Relaxed surfaces of Y3FeO6 (Cmc21)

Miller indices refer to the conventional cell with roughly a = 8.8 Å, b = 11.1 Å, c = 5.4 Å. A slab's termination, or an adsorbate's site, needn't be the most stable one. Unless it was free, the lattice is the bulk crystal's, which may come from another functional.

A (110) slab with H added as an adsorbate (4 Fe, 1 H, 24 O and 12 Y atoms, net moment 19 μB), relaxed in RPBE with the first 30 atoms held:
41
Lattice="5.4967 0 0 0 7.2057 0 0 0 28.765" pbc="T T F"
O 2.047 5.648 6.583
O 1.954 1.684 6.83
Y 2.849 3.628 6.898
Fe 2.812 0.061 7.308
O 4.646 0.192 7.669
O 4.553 3.621 8.173
Y 0.348 5.585 8.264
O 1.75 3.806 8.721
Y 0.523 1.838 8.843
O 1.84 7.105 9.055
O 4.622 5.751 10.163
Y 3.294 3.691 10.335
O 4.538 1.75 10.633
O 1.79 2.043 10.867
Y 3.039 0.152 11.029
O 2.009 5.312 11.625
Fe 0.116 5.503 11.777
O 4.622 3.986 12.381
Y 0.29 2.016 12.513
O 4.746 6.842 12.843
O 1.998 0.364 13.422
Y 3.039 5.19 13.752
O 1.874 3.22 13.884
Fe 2.864 1.703 14.488
O 4.758 1.894 14.64
Y 0.29 7.054 15.236
O 4.538 5.163 15.398
O 1.79 5.456 15.632
Y 0.545 3.514 15.93
O 1.874 1.455 16.102
O 4.648 0.153 17.226
Y 3.269 5.347 17.419
O 4.522 3.354 17.581
Y 3.076 1.644 17.99
O 1.782 3.592 18.053
Fe 0.312 6.781 18.65
O 2.128 6.956 18.618
Y 0.082 3.612 19.407
O 4.73 5.507 19.497
O 4.058 2.106 20.137
H 4.113 1.3 20.671

A (110) slab with H added as an adsorbate (4 Fe, 1 H, 24 O and 12 Y atoms, net moment 19 μB), relaxed in RPBE with the first 30 atoms held:
41
Lattice="5.4967 0 0 0 7.2057 0 0 0 28.765" pbc="T T F"
O 2.047 5.648 6.583
O 1.954 1.684 6.83
Y 2.849 3.628 6.898
Fe 2.812 0.061 7.308
O 4.646 0.192 7.669
O 4.553 3.621 8.173
Y 0.348 5.585 8.264
O 1.75 3.806 8.721
Y 0.523 1.838 8.843
O 1.84 7.105 9.055
O 4.622 5.751 10.163
Y 3.294 3.691 10.335
O 4.538 1.75 10.633
O 1.79 2.043 10.867
Y 3.039 0.152 11.029
O 2.009 5.312 11.625
Fe 0.116 5.503 11.777
O 4.622 3.986 12.381
Y 0.29 2.016 12.513
O 4.746 6.842 12.843
O 1.998 0.364 13.422
Y 3.039 5.19 13.752
O 1.874 3.22 13.884
Fe 2.864 1.703 14.488
O 4.758 1.894 14.64
Y 0.29 7.054 15.236
O 4.538 5.163 15.398
O 1.79 5.456 15.632
Y 0.545 3.514 15.93
O 1.874 1.455 16.102
O 4.545 0.105 17.136
Y 3.314 5.396 17.293
O 4.568 3.513 17.621
Y 3.232 1.714 17.905
O 1.833 3.606 18.023
O 2.524 6.923 18.949
Y 0.206 3.552 19.468
H 1.748 6.711 19.497
O 4.482 1.792 19.911
Fe 4.568 7.148 19.977
O 5.098 5.433 20.127

A (110) slab (4 Fe, 24 O and 12 Y atoms, net moment 20 μB), relaxed in RPBE with the first 30 atoms held:
40
Lattice="5.4967 0 0 0 7.2057 0 0 0 28.765" pbc="T T F"
O 2.047 5.648 6.583
O 1.954 1.684 6.83
Y 2.849 3.628 6.898
Fe 2.812 0.061 7.308
O 4.646 0.192 7.669
O 4.553 3.621 8.173
Y 0.348 5.585 8.264
O 1.75 3.806 8.721
Y 0.523 1.838 8.843
O 1.84 7.105 9.055
O 4.622 5.751 10.163
Y 3.294 3.691 10.335
O 4.538 1.75 10.633
O 1.79 2.043 10.867
Y 3.039 0.152 11.029
O 2.009 5.312 11.625
Fe 0.116 5.503 11.777
O 4.622 3.986 12.381
Y 0.29 2.016 12.513
O 4.746 6.842 12.843
O 1.998 0.364 13.422
Y 3.039 5.19 13.752
O 1.874 3.22 13.884
Fe 2.864 1.703 14.488
O 4.758 1.894 14.64
Y 0.29 7.054 15.236
O 4.538 5.163 15.398
O 1.79 5.456 15.632
Y 0.545 3.514 15.93
O 1.874 1.455 16.102
O 4.584 0.099 17.209
Y 3.269 5.365 17.42
O 4.494 3.398 17.542
Y 3.093 1.62 18.005
O 1.798 3.589 18.088
O 1.895 7.015 18.598
Fe 0.059 7.144 18.954
Y 0.095 3.577 19.366
O 4.697 5.52 19.431
O 4.794 1.558 19.682
